Relaxed surfaces of Mn3Ge (P63/mmc)

Miller indices refer to the conventional cell with roughly a = 5.2 Å, c = 4.2 Å. A slab's termination, or an adsorbate's site, needn't be the most stable one. Unless it was free, the lattice is the bulk crystal's, which may come from another functional.

A (10-10) slab with N added as an adsorbate (Ge8Mn24N, net moment 17.2 μB), relaxed in RPBE with the first 16 atoms held:
33
Lattice="4.2887 5.3018 0 -4.2887 5.3018 0 0 0 21.9753" pbc="T T F"
Ge 1.072 2.615 5.889
Ge 1.072 7.917 5.889
Mn -3.217 5.265 6.09
Mn 1.072 5.265 6.09
Mn -1.072 6.471 6.603
Mn 3.217 6.471 6.603
Mn -1.072 3.751 6.735
Mn -1.072 9.053 6.735
Mn 1.072 3.961 8.216
Mn 1.072 9.263 8.216
Mn 1.072 1.402 8.285
Mn 1.072 6.704 8.285
Mn -1.072 5.259 8.862
Mn 3.217 5.259 8.862
Ge -1.072 2.585 9.049
Ge -1.072 7.887 9.049
Ge -3.217 5.339 10.434
Ge 1.072 5.353 10.439
Mn 1.072 2.707 10.607
Mn 1.072 7.984 10.58
Mn -1.06 6.56 11.18
Mn 3.205 6.56 11.18
Mn -1.085 3.971 11.271
Mn -1.059 9.273 11.271
Mn -3.217 6.581 12.731
Mn -3.217 4.078 12.808
Mn 1.072 4.21 12.761
Mn 1.072 6.786 12.808
Mn -0.842 2.696 13.532
Ge -1.037 5.35 13.537
Ge 3.181 5.35 13.537
Mn -1.302 7.998 13.532
N 1.072 2.742 13.904

A (10-10) slab with O added as an adsorbate (Ge8Mn24O, net moment 15.2 μB), relaxed in RPBE with the first 16 atoms held:
33
Lattice="4.2887 5.3018 0 -4.2887 5.3018 0 0 0 21.9753" pbc="T T F"
Ge 1.072 2.615 5.889
Ge 1.072 7.917 5.889
Mn -3.217 5.265 6.09
Mn 1.072 5.265 6.09
Mn -1.072 6.471 6.603
Mn 3.217 6.471 6.603
Mn -1.072 3.751 6.735
Mn -1.072 9.053 6.735
Mn 1.072 3.961 8.216
Mn 1.072 9.263 8.216
Mn 1.072 1.402 8.285
Mn 1.072 6.704 8.285
Mn -1.072 5.259 8.862
Mn 3.217 5.259 8.862
Ge -1.072 2.585 9.049
Ge -1.072 7.887 9.049
Ge -3.216 5.331 10.438
Ge 1.072 5.358 10.455
Mn 1.072 2.711 10.628
Mn 1.072 7.976 10.597
Mn -1.073 6.548 11.159
Mn 3.218 6.547 11.159
Mn -1.069 3.994 11.261
Mn 3.213 3.994 11.262
Mn -3.216 4.08 12.816
Mn 1.072 4.115 12.758
Mn -3.217 6.585 12.751
Mn 1.073 6.699 12.825
Mn -0.903 2.649 13.45
Ge -1.015 5.325 13.522
Ge 3.159 5.325 13.522
Mn -1.242 7.95 13.451
O 1.075 2.732 14.056
